Relaxed structures from a DFT study of an O vacancy holding one H in amorphous In-Ga oxide (In:Ga = 1:5)

They can include metastable forms and reference structures, such as a clean host or a free molecule. Learned potentials proposed many of the starting structures, and made any amorphous part.

A periodic cell (Ga60HIn12O107, charge +1), relaxed in r2SCAN:
180
Lattice="12.9709 0 0 0 12.9709 0 0 0 12.9709" pbc="T T T"
O 5.832 1.748 0.041
Ga 0.233 3.273 0.146
O 7.541 8.242 0.109
O 9.203 10.69 0.145
O 5.89 10.966 0.097
Ga 6.55 12.843 0.177
O 6.285 5.258 0.348
O 12.858 6.186 0.318
Ga 11.849 7.722 0.306
O 12.769 9.321 0.273
Ga 3.979 1.239 0.369
O 2.442 7.581 0.361
Ga 9.084 1.971 0.486
Ga 4.718 6.233 0.548
O 0.14 11.796 0.486
O 10.284 5.356 0.646
O 2.918 12.805 0.698
Ga 1.178 0.299 0.828
O 1.72 4.238 0.752
O 7.987 3.347 0.993
In 5.929 3.399 1.469
O 12.11 3.57 1.546
Ga 5.009 10.994 1.72
O 5.506 12.787 1.838
O 3.852 2.313 1.906
Ga 11.896 5.44 1.895
Ga 0.042 10.438 1.868
Ga 9.569 10.749 1.93
O 9.911 1.805 2.136
In 8.91 4.828 2.129
O 4.341 4.937 2.124
O 5.013 7.422 2.056
O 11.301 7.439 2.094
O 0.399 1.194 2.217
Ga 2.805 3.813 2.216
In 7.021 8.294 2.214
In 2.795 8.221 2.32
O 3.501 10.194 2.452
Ga 11.748 2.076 2.599
O 11.292 10.775 2.559
O 8.337 6.744 2.721
O 0.898 8.993 2.771
O 8.941 9.252 2.768
O 6.276 10.176 2.82
O 8.672 12.063 2.935
O 1.007 11.612 3.047
O 0.357 6.002 3.057
O 6.244 2.418 3.267
O 10.639 5.15 3.406
In 4.868 0.925 3.531
Ga 9.865 7.714 3.459
O 11.34 0.448 3.621
Ga 9.541 0.61 3.612
Ga 4.785 6.285 3.624
Ga 12.756 7.732 3.559
O 3.016 6.813 3.805
Ga 2.571 11.06 3.816
Ga 0.138 0.059 3.858
O 7.766 4.53 3.935
Ga 7.273 11.257 3.912
O 2.142 3.907 3.973
O 12.15 2.847 4.284
O 11.331 8.529 4.415
O 3.572 12.466 4.38
Ga 1.568 5.723 4.53
O 6.276 7.433 4.481
In 10.921 10.555 4.638
Ga 7.24 2.973 4.673
O 6.371 12.678 4.708
O 1.289 1.119 4.797
O 8.692 1.746 4.791
Ga 7.64 6.16 4.796
Ga 11.332 4.359 4.88
O 5.03 5.115 5.042
O 3.919 2.036 5.11
Ga 0.849 2.88 5.162
O 9.203 7.121 5.185
O 0.715 7.288 5.204
O 7.852 10.241 5.33
O 12.404 11.874 5.384
Ga 3.807 3.796 5.518
O 2.159 10.301 5.492
O 9.662 12.355 5.618
O 0.051 4.761 5.662
Ga 2.87 0.609 5.773
O 2.572 5.187 6.176
Ga 8.077 0.923 6.349
O 6.698 2.282 6.334
In 6.651 8.788 6.256
O 5.195 10.36 6.378
Ga 5.745 12.132 6.371
O 10.381 4.273 6.503
Ga 1.438 8.25 6.521
O 7.807 5.53 6.575
O 10.372 9.952 6.563
Ga 0.707 11.216 6.58
O 3.26 8.176 6.704
Ga 9.597 6.123 6.813
Ga 3.495 10.005 6.846
Ga 11.105 12.719 6.792
O 1.594 2.592 6.915
Ga 8.765 10.977 6.891
O 11.71 1.504 7.044
In 4.229 6.293 6.963
O 11.355 6.839 6.965
O 0.145 9.487 7.017
O 1.809 12.627 6.978
O 4.332 0.07 7.07
Ga 12.859 5.81 7.2
Ga 11.432 8.65 7.272
O 7.364 12.434 7.262
O 4.401 3.827 7.381
Ga 10.483 2.757 7.589
O 5.877 7.374 7.564
O 9.028 1.566 7.813
Ga 5.873 2.87 7.911
O 7.783 9.732 7.919
O 0.957 7.142 7.989
O 12.498 12.04 7.968
In 0.615 1.027 8.088
H 2.644 10.357 8.137
In 2.32 4.085 8.209
O 9.885 11.973 8.224
In 7.198 6.095 8.548
O 0.129 4.626 8.589
O 9.185 6.728 8.59
O 7.146 3.96 8.762
Ga 3.945 0.246 8.875
O 3.351 5.858 8.868
O 11.158 8.841 9.116
O 5.214 1.609 9.164
Ga 8.85 0.268 9.305
O 2.315 0.866 9.403
O 10.336 3.158 9.412
In 11.482 10.926 9.353
Ga 2.074 6.999 9.47
Ga 7.687 10.071 9.681
Ga 8.495 3.237 9.806
O 3.96 11.564 9.753
O 12.902 1.706 9.96
Ga 10.143 7.524 10.044
O 2.23 3.624 10.249
O 2.662 8.565 10.224
Ga 2.47 10.504 10.219
O 7.765 1.613 10.279
Ga 12.686 5.173 10.299
O 0.672 10.791 10.434
O 8.284 11.691 10.357
O 10.264 0.451 10.583
O 10.984 5.875 10.581
O 6.655 6.493 10.564
O 8.584 8.698 10.603
O 6.088 9.687 10.56
Ga 11.268 2.044 10.717
Ga 1.692 1.877 10.824
Ga 5.965 1.707 10.912
O 1.114 6.252 10.893
O 5.585 3.642 11.04
O 8.546 4.47 11.2
Ga 3.748 3.87 11.295
Ga 5.053 11.105 11.335
O 11.05 11.026 11.35
O 5.724 12.865 11.41
Ga 6.516 8.102 11.5
O 12.317 3.885 11.578
Ga 6.813 4.96 11.59
O 3.425 2.083 11.802
Ga 9.491 12.096 11.779
O 3.374 10.336 11.925
Ga 10.346 4.618 11.955
O 10.554 8.014 12.029
Ga 3.328 8.503 11.974
Ga 12.737 10.717 12.031
O 10.274 2.651 12.216
O 3.516 5.406 12.277
O 4.923 7.744 12.348
Ga 9.076 8.983 12.409
O 0.796 1.633 12.493
Ga 1.668 5.944 12.721
O 8.41 0.278 12.966

A periodic cell (Ga60HIn12O107, charge +1), relaxed in HSE06:
180
Lattice="12.9709 0 0 0 12.9709 0 0 0 12.9709" pbc="T T T"
O 5.817 1.756 0.038
Ga 0.232 3.278 0.148
O 7.536 8.256 0.099
O 9.225 10.694 0.145
O 5.883 10.991 0.097
Ga 6.534 12.86 0.174
O 6.278 5.217 0.325
O 12.859 6.192 0.327
Ga 11.832 7.714 0.312
O 12.721 9.327 0.285
Ga 3.964 1.256 0.368
O 2.455 7.58 0.366
Ga 9.097 1.963 0.494
O 0.15 11.784 0.489
O 10.282 5.341 0.648
Ga 4.73 6.212 0.551
O 2.906 12.825 0.691
Ga 1.166 0.3 0.818
O 1.712 4.247 0.765
O 8.006 3.321 1.058
In 5.939 3.385 1.467
O 12.112 3.56 1.548
Ga 5.019 11 1.725
O 5.499 12.795 1.841
O 3.847 2.321 1.905
Ga 11.896 5.43 1.898
Ga 0.027 10.441 1.875
Ga 9.572 10.745 1.935
O 5.036 7.41 2.049
O 9.951 1.725 2.112
In 8.914 4.839 2.138
O 4.357 4.934 2.123
O 11.292 7.419 2.095
O 0.375 1.164 2.216
Ga 2.816 3.826 2.217
In 7.028 8.29 2.2
In 2.796 8.232 2.314
O 3.516 10.191 2.467
Ga 11.756 2.076 2.617
O 11.286 10.806 2.581
O 8.329 6.742 2.719
O 0.896 8.986 2.743
O 8.943 9.235 2.735
O 6.292 10.17 2.801
O 8.674 12.047 2.944
O 0.344 6.001 3.07
O 0.998 11.599 3.063
O 6.209 2.437 3.279
O 10.642 5.119 3.396
Ga 9.867 7.718 3.447
In 4.861 0.929 3.531
Ga 9.555 0.582 3.614
Ga 4.79 6.292 3.622
Ga 12.761 7.735 3.552
O 11.352 0.496 3.714
O 3.019 6.817 3.776
Ga 2.571 11.065 3.814
Ga 0.144 0.058 3.867
O 7.779 4.526 3.948
Ga 7.271 11.245 3.914
O 2.153 3.92 3.974
O 12.184 2.879 4.281
O 11.334 8.546 4.384
O 3.559 12.481 4.365
Ga 1.572 5.735 4.53
O 6.289 7.428 4.493
Ga 7.243 2.966 4.661
In 10.95 10.555 4.66
O 6.343 12.654 4.692
O 1.295 1.126 4.795
O 8.664 1.704 4.776
Ga 7.655 6.161 4.798
Ga 11.351 4.374 4.882
O 5.017 5.133 5.046
O 3.914 2.041 5.12
Ga 0.87 2.888 5.158
O 9.239 7.088 5.16
O 0.736 7.313 5.185
O 7.838 10.226 5.329
O 12.421 11.864 5.399
Ga 3.811 3.805 5.519
O 2.168 10.318 5.494
O 9.691 12.309 5.611
O 0.057 4.791 5.668
Ga 2.87 0.606 5.767
O 2.577 5.195 6.173
O 6.703 2.302 6.336
In 6.635 8.789 6.26
Ga 8.059 0.94 6.358
O 5.194 10.352 6.378
Ga 5.744 12.121 6.363
O 10.399 4.275 6.503
Ga 1.438 8.249 6.525
O 7.831 5.554 6.58
O 10.373 9.926 6.565
Ga 0.721 11.22 6.596
O 3.256 8.18 6.702
Ga 9.614 6.131 6.812
Ga 3.496 10.005 6.84
Ga 11.113 12.71 6.791
O 1.57 2.613 6.922
Ga 8.773 10.966 6.876
In 4.219 6.301 6.966
O 11.364 6.852 6.978
O 0.156 9.49 7.023
O 1.801 12.649 6.98
O 4.326 0.04 7.068
O 11.706 1.491 7.059
Ga 12.857 5.812 7.213
O 7.369 12.432 7.23
Ga 11.447 8.657 7.299
O 4.395 3.836 7.381
O 5.881 7.356 7.55
Ga 10.487 2.755 7.584
O 9.036 1.56 7.802
Ga 5.865 2.883 7.912
O 7.771 9.744 7.913
O 0.954 7.148 7.989
O 12.5 12.036 7.979
In 0.611 1.036 8.089
H 2.645 10.372 8.127
In 2.317 4.093 8.203
O 9.889 11.969 8.22
In 7.214 6.104 8.538
O 0.135 4.648 8.605
O 9.194 6.737 8.591
O 7.144 3.971 8.757
Ga 3.928 0.237 8.867
O 3.333 5.865 8.855
O 5.202 1.603 9.145
O 11.167 8.853 9.135
Ga 8.859 0.267 9.298
O 2.306 0.868 9.402
O 10.324 3.15 9.403
In 11.479 10.933 9.356
Ga 2.062 7 9.475
Ga 7.687 10.074 9.675
Ga 8.488 3.234 9.799
O 3.939 11.565 9.768
O 12.895 1.708 9.96
Ga 10.143 7.529 10.05
O 7.751 1.611 10.244
O 2.24 3.618 10.23
O 2.658 8.558 10.235
Ga 12.68 5.179 10.314
Ga 2.467 10.496 10.252
O 8.286 11.693 10.347
O 0.675 10.778 10.459
O 10.248 0.461 10.586
O 10.976 5.874 10.591
O 6.674 6.494 10.552
O 8.588 8.71 10.6
O 6.095 9.691 10.567
Ga 11.259 2.045 10.711
Ga 1.686 1.884 10.818
Ga 5.957 1.701 10.887
O 1.115 6.249 10.901
O 5.573 3.633 11.016
O 8.532 4.447 11.205
Ga 3.741 3.87 11.292
Ga 5.053 11.108 11.336
O 11.052 11.057 11.341
O 5.712 12.874 11.407
Ga 6.517 8.098 11.493
O 12.314 3.889 11.584
Ga 6.798 4.951 11.563
O 3.408 2.095 11.806
Ga 9.477 12.103 11.776
O 3.393 10.315 11.933
Ga 10.335 4.613 11.957
O 10.538 8.009 12.035
Ga 3.343 8.485 11.973
Ga 12.721 10.714 12.04
O 10.267 2.652 12.21
O 3.511 5.393 12.29
O 4.929 7.71 12.333
Ga 9.071 8.993 12.405
O 0.793 1.642 12.492
Ga 1.667 5.948 12.732
O 8.395 0.285 12.957

A periodic cell (Ga60In12O108), relaxed in r2SCAN:
180
Lattice="12.9709 0 0 0 12.9709 0 0 0 12.9709" pbc="T T T"
O 8.391 0.264 0.027
O 5.829 1.742 0.054
O 7.533 8.252 0.137
O 5.837 10.957 0.08
Ga 0.228 3.272 0.17
Ga 6.529 12.819 0.169
O 12.855 6.167 0.338
Ga 11.848 7.706 0.339
O 12.782 9.297 0.33
O 9.23 10.682 0.265
Ga 3.983 1.23 0.399
O 6.278 5.259 0.372
O 2.428 7.6 0.371
Ga 9.083 1.944 0.544
O 0.143 11.777 0.545
Ga 4.716 6.25 0.558
O 10.274 5.326 0.68
O 2.912 12.807 0.742
O 1.722 4.234 0.759
Ga 1.171 0.296 0.857
O 7.986 3.331 1.028
In 5.924 3.395 1.489
O 12.109 3.546 1.579
Ga 4.995 10.989 1.718
O 5.504 12.78 1.841
O 3.865 2.321 1.926
Ga 11.881 5.413 1.913
Ga 0.06 10.415 1.911
O 4.34 4.943 2.141
O 5.011 7.429 2.074
O 11.298 7.398 2.113
Ga 9.609 10.715 2.068
O 0.401 1.182 2.248
O 9.914 1.758 2.186
Ga 2.805 3.816 2.229
In 8.897 4.806 2.174
In 7.019 8.292 2.242
In 2.791 8.227 2.33
O 3.481 10.203 2.459
Ga 11.744 2.039 2.627
O 8.318 6.719 2.734
O 11.338 10.672 2.682
O 0.886 8.96 2.836
O 8.925 9.202 2.811
O 6.268 10.183 2.824
O 8.686 12.053 3.001
O 0.372 5.945 3.066
O 0.983 11.584 3.128
O 6.265 2.406 3.28
O 10.628 5.137 3.443
In 4.892 0.918 3.546
Ga 9.833 7.666 3.494
O 11.367 0.393 3.645
Ga 4.784 6.294 3.637
Ga 12.768 7.643 3.576
Ga 9.572 0.566 3.726
O 3.014 6.814 3.806
Ga 0.165 0.066 3.939
Ga 2.579 11.064 3.854
Ga 7.258 11.259 3.932
O 2.15 3.91 3.985
O 7.736 4.527 3.974
O 12.128 2.819 4.317
O 3.568 12.49 4.377
Ga 1.597 5.709 4.546
O 6.261 7.443 4.514
O 11.327 8.349 4.462
Ga 7.248 2.949 4.704
O 6.36 12.675 4.735
O 1.338 1.181 4.764
O 8.73 1.797 4.819
In 11.375 10.362 4.779
Ga 11.307 4.329 4.918
Ga 7.585 6.139 4.86
O 3.958 2.061 5.114
O 5.033 5.139 5.066
Ga 0.842 2.906 5.183
O 9.151 7.095 5.23
O 0.734 7.233 5.254
O 7.785 10.277 5.379
Ga 3.827 3.806 5.548
O 2.197 10.305 5.505
O 12.484 11.941 5.532
O 0.03 4.746 5.681
Ga 2.892 0.651 5.771
O 9.604 12.525 5.752
O 2.578 5.18 6.188
In 6.651 8.806 6.319
Ga 8.179 0.916 6.397
O 6.734 2.256 6.37
Ga 5.774 12.16 6.426
O 10.355 4.253 6.539
Ga 1.419 8.337 6.517
O 10.31 9.948 6.516
O 5.206 10.388 6.517
O 7.776 5.496 6.628
O 3.262 8.172 6.668
O 12.907 9.479 6.665
Ga 11.152 12.703 6.845
O 1.59 2.629 6.934
Ga 9.569 6.094 6.851
Ga 3.498 9.997 6.876
Ga 8.768 11.007 6.891
Ga 0.846 11.185 6.865
In 4.216 6.32 6.973
O 11.313 6.823 7.01
O 1.806 12.757 6.97
O 4.349 0.117 7.067
O 11.718 1.506 7.109
Ga 12.885 5.878 7.172
Ga 11.345 8.64 7.301
O 7.376 12.456 7.332
O 4.418 3.833 7.404
O 5.875 7.375 7.601
Ga 10.499 2.76 7.653
O 9.027 1.601 7.913
Ga 5.883 2.853 7.923
O 0.915 7.248 8
O 7.822 9.738 7.951
In 0.629 1.07 8.123
O 2.136 10.273 8.093
O 12.537 12.037 8.075
In 2.32 4.096 8.23
O 9.917 11.954 8.275
O 0.145 4.698 8.587
In 7.176 6.082 8.594
O 9.159 6.731 8.625
O 7.136 3.947 8.81
Ga 3.944 0.233 8.874
O 3.318 5.87 8.861
O 11.136 8.854 9.138
O 5.207 1.612 9.185
Ga 8.866 0.246 9.357
O 2.322 0.853 9.452
O 10.351 3.173 9.475
Ga 2.034 7.007 9.469
In 11.498 10.935 9.452
Ga 7.694 10.075 9.711
O 4 11.525 9.661
Ga 8.495 3.209 9.829
O 12.907 1.732 9.993
Ga 2.406 10.439 9.978
Ga 10.123 7.529 10.082
O 2.673 8.516 10.238
O 7.767 1.595 10.333
O 2.234 3.621 10.269
Ga 12.662 5.176 10.309
O 8.298 11.681 10.419
O 0.616 10.737 10.477
O 10.282 0.433 10.638
O 10.964 5.879 10.614
O 6.648 6.499 10.608
O 6.089 9.687 10.571
O 8.594 8.712 10.652
Ga 11.272 2.034 10.768
Ga 5.959 1.703 10.929
Ga 1.698 1.873 10.859
O 1.095 6.245 10.905
O 5.575 3.641 11.072
O 8.539 4.451 11.227
Ga 3.741 3.872 11.327
Ga 4.983 11.104 11.292
O 11.037 11.007 11.446
O 5.679 12.864 11.417
Ga 6.499 8.121 11.536
O 12.302 3.888 11.602
Ga 6.811 4.953 11.617
O 3.306 10.372 11.832
O 3.405 2.097 11.854
Ga 9.495 12.079 11.858
Ga 10.334 4.6 11.983
Ga 3.302 8.553 11.978
O 10.549 8.013 12.071
Ga 12.755 10.693 12.087
O 10.271 2.631 12.268
O 3.512 5.418 12.295
O 4.899 7.777 12.379
O 0.776 1.623 12.519
Ga 9.082 9.001 12.467
Ga 1.664 5.955 12.728

A periodic cell (Ga60HIn12O107, net moment 1 μB), relaxed in r2SCAN:
180
Lattice="12.9709 0 0 0 12.9709 0 0 0 12.9709" pbc="T T T"
O 8.4 0.264 0.026
O 5.836 1.758 0.028
O 5.843 10.961 0.04
O 7.506 8.239 0.121
Ga 6.536 12.828 0.134
O 9.185 10.676 0.195
O 12.836 6.228 0.348
Ga 11.837 7.764 0.337
O 12.749 9.366 0.331
Ga 3.978 1.246 0.358
Ga 0.234 3.064 0.364
O 6.251 5.274 0.36
O 2.422 7.578 0.39
Ga 4.681 6.264 0.547
O 0.034 11.864 0.524
Ga 9.068 1.946 0.57
O 10.223 5.457 0.671
O 2.905 12.834 0.745
Ga 1.159 0.314 0.807
O 1.664 4.213 0.804
O 7.986 3.354 1.036
In 5.917 3.411 1.462
O 11.938 3.677 1.567
Ga 5.017 10.997 1.679
O 5.524 12.788 1.803
O 0.425 1.64 1.858
O 3.884 2.339 1.893
Ga 11.889 5.52 1.921
Ga 12.961 10.501 1.901
Ga 9.559 10.717 1.978
O 4.324 4.956 2.141
O 5.005 7.441 2.056
O 11.303 7.492 2.126
O 9.89 1.784 2.232
Ga 2.799 3.814 2.226
In 8.932 4.821 2.168
In 7.014 8.279 2.236
In 2.779 8.27 2.341
O 3.43 10.273 2.299
Ga 11.745 2.127 2.621
O 11.267 10.751 2.65
O 8.311 6.716 2.78
O 0.886 9.098 2.834
O 8.929 9.206 2.781
O 6.269 10.184 2.811
O 0.969 11.809 2.955
O 8.697 12.053 2.974
O 0.365 6.069 3.084
O 6.278 2.424 3.259
O 11.462 0.447 3.532
In 4.906 0.926 3.499
O 10.631 5.291 3.494
Ga 9.847 7.666 3.511
Ga 4.778 6.299 3.616
Ga 12.771 7.79 3.615
Ga 9.627 0.537 3.719
Ga 2.515 11.151 3.679
O 3.017 6.843 3.816
Ga 7.278 11.245 3.924
O 2.128 3.947 3.976
O 7.862 4.495 4.003
Ga 0.1 12.927 4.15
O 12.118 2.878 4.316
O 3.573 12.491 4.312
O 6.271 7.425 4.487
O 11.297 8.472 4.488
O 1.321 1.181 4.649
Ga 1.571 5.771 4.56
Ga 7.284 2.934 4.669
In 10.909 10.494 4.726
O 6.349 12.655 4.694
Ga 7.604 6.125 4.839
O 8.71 1.682 4.857
Ga 11.33 4.407 4.916
O 5.058 5.126 5.029
O 3.929 2.071 5.051
Ga 0.86 2.922 5.119
O 0.762 7.348 5.237
O 9.099 7.193 5.283
O 7.957 10.243 5.316
O 2.127 10.354 5.371
Ga 3.834 3.818 5.508
O 12.471 11.764 5.492
Ga 3.794 9.495 5.575
O 9.802 12.316 5.569
Ga 2.901 0.639 5.711
O 0.056 4.8 5.68
O 2.602 5.202 6.176
O 6.692 2.308 6.344
In 6.806 8.752 6.278
O 5.279 10.274 6.317
Ga 5.706 12.067 6.348
Ga 8.019 0.956 6.424
O 10.396 4.265 6.548
O 7.8 5.475 6.615
Ga 1.423 8.225 6.661
O 10.369 9.935 6.655
O 3.244 8.19 6.756
Ga 0.864 11.148 6.77
O 1.591 2.619 6.856
Ga 9.568 6.107 6.856
Ga 8.779 10.993 6.922
O 1.779 12.731 6.877
Ga 11.146 12.663 6.871
O 4.36 0.124 7.004
O 11.697 1.477 7.03
In 4.244 6.307 6.993
O 11.334 6.808 6.981
O 0.105 9.447 7.027
O 7.361 12.397 7.213
Ga 12.813 5.758 7.269
Ga 11.412 8.612 7.328
O 4.415 3.836 7.373
Ga 10.493 2.736 7.628
O 5.922 7.354 7.554
O 9.024 1.553 7.858
Ga 5.879 2.887 7.933
O 7.814 9.743 7.949
O 12.552 12.032 8.032
In 0.621 1.065 8.058
O 0.937 7.069 8.051
In 2.329 4.072 8.187
H 2.029 10.456 8.312
O 9.909 11.983 8.251
O 0.105 4.563 8.629
In 7.194 6.078 8.593
O 9.184 6.707 8.638
Ga 3.963 0.229 8.816
O 7.159 3.949 8.801
O 3.36 5.833 8.878
O 5.228 1.608 9.149
O 11.179 8.793 9.171
O 2.34 0.901 9.335
Ga 8.906 0.286 9.373
O 10.338 3.143 9.447
In 11.562 10.874 9.412
Ga 2.06 6.917 9.539
O 3.993 11.555 9.645
Ga 7.692 10.08 9.714
O 12.899 1.773 9.888
Ga 8.507 3.238 9.867
Ga 2.39 10.447 9.925
Ga 10.153 7.492 10.105
O 2.255 3.623 10.219
O 2.586 8.499 10.24
O 7.77 1.612 10.316
Ga 12.673 5.062 10.369
O 8.297 11.706 10.383
O 0.595 10.765 10.485
O 10.306 0.468 10.647
O 10.991 5.832 10.642
O 6.626 6.507 10.592
O 8.584 8.698 10.623
O 6.083 9.696 10.557
Ga 1.7 1.88 10.77
Ga 11.32 2.079 10.791
Ga 5.95 1.714 10.909
O 1.098 6.154 10.938
O 5.58 3.658 11.039
O 8.54 4.489 11.238
Ga 3.743 3.876 11.299
Ga 4.969 11.117 11.26
O 11.005 10.999 11.388
O 5.686 12.874 11.391
Ga 6.459 8.126 11.52
Ga 6.805 4.973 11.613
O 12.298 3.796 11.678
O 3.433 2.087 11.79
O 3.284 10.375 11.775
Ga 9.499 12.093 11.822
Ga 10.349 4.597 12.044
Ga 3.246 8.563 11.977
O 10.543 8.021 12.054
Ga 12.713 10.749 12.076
O 10.217 2.638 12.27
O 3.482 5.38 12.321
O 4.852 7.775 12.341
O 0.788 1.551 12.354
Ga 9.05 8.979 12.429
Ga 1.632 5.91 12.772

A periodic cell (Ga60HIn12O107, net moment 1 μB), relaxed in HSE06:
180
Lattice="12.9709 0 0 0 12.9709 0 0 0 12.9709" pbc="T T T"
O 8.39 0.272 0.019
O 5.827 1.767 0.027
O 5.835 10.988 0.04
O 7.505 8.258 0.113
Ga 6.525 12.845 0.134
O 9.21 10.68 0.195
O 6.243 5.24 0.34
Ga 11.821 7.753 0.345
O 12.708 9.366 0.343
Ga 3.97 1.264 0.357
Ga 0.238 3.063 0.364
O 12.839 6.234 0.361
O 2.434 7.579 0.398
O 0.061 11.846 0.526
Ga 9.075 1.947 0.572
Ga 4.69 6.246 0.555
O 10.222 5.44 0.672
O 2.902 12.853 0.738
Ga 1.157 0.316 0.786
O 1.662 4.216 0.815
O 7.997 3.338 1.09
In 5.925 3.401 1.465
O 11.946 3.665 1.563
Ga 5.026 11.007 1.683
O 0.415 1.621 1.847
O 5.522 12.797 1.809
O 3.885 2.348 1.891
Ga 11.888 5.504 1.925
Ga 12.953 10.498 1.907
Ga 9.562 10.716 1.983
O 4.338 4.955 2.143
O 5.03 7.429 2.058
O 11.293 7.471 2.13
O 9.918 1.734 2.209
Ga 2.811 3.825 2.227
In 8.931 4.835 2.175
In 7.024 8.279 2.224
In 2.784 8.281 2.338
O 3.443 10.274 2.308
Ga 11.754 2.122 2.626
O 11.265 10.768 2.662
O 8.307 6.722 2.772
O 0.887 9.086 2.813
O 8.931 9.201 2.766
O 6.282 10.179 2.793
O 0.958 11.794 2.976
O 8.696 12.038 2.984
O 0.351 6.062 3.098
O 6.247 2.442 3.277
In 4.9 0.929 3.502
O 10.633 5.242 3.475
Ga 9.854 7.677 3.5
O 11.464 0.465 3.576
Ga 4.783 6.31 3.622
Ga 12.778 7.787 3.612
Ga 9.63 0.523 3.709
Ga 2.517 11.158 3.676
O 3.015 6.841 3.786
Ga 7.274 11.231 3.927
O 2.134 3.952 3.975
O 7.855 4.5 4.01
Ga 0.105 12.929 4.158
O 12.142 2.885 4.313
O 3.562 12.506 4.302
O 6.286 7.427 4.511
O 11.311 8.494 4.46
Ga 1.574 5.775 4.558
O 1.322 1.181 4.663
Ga 7.288 2.933 4.662
In 10.944 10.498 4.739
O 6.324 12.632 4.68
O 8.69 1.655 4.84
Ga 7.625 6.136 4.841
Ga 11.341 4.404 4.913
O 5.038 5.146 5.039
O 3.922 2.074 5.061
Ga 0.873 2.926 5.118
O 9.163 7.137 5.244
O 0.776 7.357 5.229
O 7.92 10.226 5.327
O 2.126 10.368 5.371
Ga 3.834 3.823 5.511
O 12.477 11.771 5.504
Ga 3.778 9.495 5.567
O 9.811 12.287 5.575
Ga 2.901 0.635 5.713
O 0.054 4.812 5.683
O 2.599 5.202 6.175
O 6.705 2.322 6.347
In 6.75 8.771 6.304
O 5.248 10.281 6.329
Ga 5.703 12.065 6.343
Ga 8.016 0.961 6.424
O 10.407 4.261 6.544
O 7.82 5.511 6.622
O 10.361 9.912 6.643
Ga 1.42 8.225 6.662
O 3.239 8.184 6.739
Ga 0.865 11.155 6.771
O 1.57 2.632 6.867
Ga 9.589 6.112 6.852
Ga 8.78 10.981 6.908
O 1.777 12.736 6.885
Ga 11.14 12.656 6.882
O 4.355 0.112 7.005
O 11.694 1.465 7.045
In 4.231 6.307 6.995
O 11.345 6.819 6.998
O 0.111 9.452 7.026
O 7.362 12.396 7.187
Ga 12.819 5.763 7.271
Ga 11.42 8.62 7.343
O 4.41 3.84 7.371
Ga 10.496 2.733 7.623
O 5.913 7.337 7.555
O 9.035 1.542 7.847
Ga 5.875 2.898 7.931
O 7.796 9.754 7.948
O 12.55 12.026 8.039
In 0.619 1.066 8.06
O 0.935 7.078 8.052
In 2.327 4.075 8.182
H 2.041 10.433 8.325
O 9.911 11.97 8.251
O 0.113 4.587 8.64
In 7.212 6.091 8.587
O 9.195 6.717 8.637
Ga 3.952 0.228 8.813
O 7.158 3.963 8.793
O 3.339 5.836 8.863
O 5.221 1.609 9.135
O 11.185 8.807 9.18
O 2.334 0.905 9.334
Ga 8.915 0.284 9.367
O 10.326 3.14 9.438
In 11.577 10.877 9.423
Ga 2.047 6.912 9.542
Ga 7.694 10.085 9.714
O 3.982 11.564 9.659
O 12.894 1.772 9.884
Ga 8.5 3.238 9.86
Ga 2.393 10.434 9.94
Ga 10.156 7.5 10.107
O 2.268 3.618 10.203
O 7.76 1.613 10.287
O 2.587 8.482 10.251
Ga 12.665 5.066 10.378
O 8.3 11.71 10.379
O 0.598 10.745 10.5
O 10.293 0.482 10.649
O 10.985 5.835 10.649
O 6.645 6.512 10.584
O 8.596 8.714 10.619
O 6.092 9.701 10.567
Ga 1.695 1.888 10.762
Ga 11.314 2.087 10.783
Ga 5.948 1.713 10.889
O 1.097 6.146 10.946
O 5.57 3.653 11.02
O 8.526 4.473 11.24
Ga 3.738 3.876 11.299
Ga 4.97 11.124 11.262
O 11.015 11.034 11.383
O 5.678 12.887 11.392
Ga 6.458 8.124 11.519
Ga 6.792 4.968 11.591
O 12.292 3.793 11.674
O 3.419 2.1 11.796
O 3.3 10.353 11.771
Ga 9.492 12.103 11.818
Ga 10.338 4.595 12.042
Ga 3.259 8.544 11.977
O 10.532 8.02 12.06
Ga 12.706 10.74 12.085
O 0.788 1.56 12.347
O 10.209 2.644 12.263
O 3.478 5.37 12.333
O 4.859 7.749 12.338
Ga 9.049 8.992 12.422
Ga 1.632 5.913 12.782
